Relaxed crystal structures

BaPd2As2 (P4/mmm), relaxed in r2SCAN+rVV10:
{"group": "P4/mmm", "cell": {"a": 4.352, "c": 5.757}, "sites": [["Ba", "1a", 0, 0, 0], ["Pd", "2e", 0, 0.5, 0.5], ["As", "2h", 0.5, 0.5, 0.2688]]}

CsPd2Bi2 (I4/mmm), relaxed in r2SCAN+rVV10:
{"group": "I4/mmm", "cell": {"a": 4.819, "c": 12.995}, "sites": [["Cs", "2a", 0, 0, 0], ["Pd", "4d", 0, 0.5, 0.25], ["Bi", "4e", 0, 0, 0.3454]]}

CsPd2Bi2 (C2/m), relaxed in r2SCAN+rVV10:
{"group": "C2/m", "cell": {"a": 6.356, "b": 7.346, "c": 7.595, "beta": 120.42}, "sites": [["Cs", "2c", 0, 0, 0.5], ["Pd", "4g", 0, 0.3019, 0], ["Bi", "4i", 0.2914, 0, 0.1698]]}

CsPd2As2 (P4/mmm), relaxed in r2SCAN:
{"group": "P4/mmm", "cell": {"a": 4.367, "c": 6.792}, "sites": [["Cs", "1a", 0, 0, 0], ["Pd", "2e", 0, 0.5, 0.5], ["As", "2h", 0.5, 0.5, 0.3132]]}

CsPd2As2 (C2/m), relaxed in r2SCAN+rVV10:
{"group": "C2/m", "cell": {"a": 5.66, "b": 7.032, "c": 7.387, "beta": 118.09}, "sites": [["Cs", "2c", 0, 0, 0.5], ["Pd", "4g", 0, 0.3017, 0], ["As", "4i", 0.2642, 0, 0.1387]]}

RbPd2As2 (C2/m), relaxed in r2SCAN+rVV10:
{"group": "C2/m", "cell": {"a": 5.618, "b": 7.037, "c": 7.029, "beta": 118.74}, "sites": [["Rb", "2c", 0, 0, 0.5], ["Pd", "4g", 0, 0.3012, 0], ["As", "4i", 0.2695, 0, 0.1497]]}

KPd2As2 (C2/m), relaxed in r2SCAN+rVV10:
{"group": "C2/m", "cell": {"a": 5.616, "b": 7.013, "c": 6.684, "beta": 119.38}, "sites": [["K", "2c", 0, 0, 0.5], ["Pd", "4g", 0, 0.3007, 0], ["As", "4i", 0.2751, 0, 0.1612]]}

CsPd2Sb2 (C2/m), relaxed in r2SCAN:
{"group": "C2/m", "cell": {"a": 6.106, "b": 7.309, "c": 7.832, "beta": 118.57}, "sites": [["Cs", "2c", 0, 0, 0.5], ["Pd", "4g", 0, 0.3006, 0], ["Sb", "4i", 0.2774, 0, 0.1496]]}

RbPd2Sb2 (C2/m), relaxed in r2SCAN:
{"group": "C2/m", "cell": {"a": 6.082, "b": 7.292, "c": 7.445, "beta": 119.55}, "sites": [["Rb", "2c", 0, 0, 0.5], ["Pd", "4g", 0, 0.3004, 0], ["Sb", "4i", 0.2838, 0, 0.162]]}

SrPd2Ge2 (I4/mmm), relaxed in r2SCAN+rVV10:
{"group": "I4/mmm", "cell": {"a": 4.387, "c": 10.192}, "sites": [["Sr", "2a", 0, 0, 0], ["Pd", "4d", 0, 0.5, 0.25], ["Ge", "4e", 0, 0, 0.3711]]}

Sr2Pd2Cd (Immm), relaxed in r2SCAN+rVV10:
{"group": "Immm", "cell": {"a": 4.573, "b": 5.977, "c": 9.132}, "sites": [["Cd", "2a", 0, 0, 0], ["Pd", "4h", 0, 0.2352, 0.5], ["Sr", "4j", 0.5, 0, 0.2999]]}

RbPd2As2 (Cmcm), relaxed in r2SCAN+rVV10:
{"group": "Cmcm", "cell": {"a": 7.015, "b": 5.64, "c": 12.301}, "sites": [["Rb", "4c", 0, 0.7003, 0.25], ["Pd", "8e", 0.3013, 0, 0], ["As", "8f", 0, 0.1798, 0.0751]]}

RbPd2As2 (Pnma), relaxed in r2SCAN+rVV10:
{"group": "Pnma", "cell": {"a": 8.795, "b": 12.264, "c": 4.506}, "sites": [["Rb", "4c", 0.8552, 0.25, 0.7487], ["Pd", "8d", 0.1515, 0.0028, 0.6388], ["As", "8d", 0.0906, 0.0756, 0.1434]]}
